Relaxed crystal structures

YPdBi (F-43m), no spin, relaxed in r2SCAN:
{"group": "F-43m", "cell": {"a": 6.687}, "sites": [["Y", "4a", 0, 0, 0], ["Pd", "4c", 0.25, 0.25, 0.25], ["Bi", "4b", 0.5, 0.5, 0.5]]}

YPdBi (P63/mmc), no spin, relaxed in r2SCAN:
{"group": "P6_3/mmc", "cell": {"a": 4.66, "c": 7.673}, "sites": [["Y", "2a", 0, 0, 0], ["Pd", "2c", "1/3", "2/3", 0.25], ["Bi", "2d", "1/3", "2/3", 0.75]]}

YPtSb (F-43m), relaxed in revTPSS:
{"group": "F-43m", "cell": {"a": 6.568}, "sites": [["Y", "4a", 0, 0, 0], ["Pt", "4c", 0.25, 0.25, 0.25], ["Sb", "4b", 0.5, 0.5, 0.5]]}
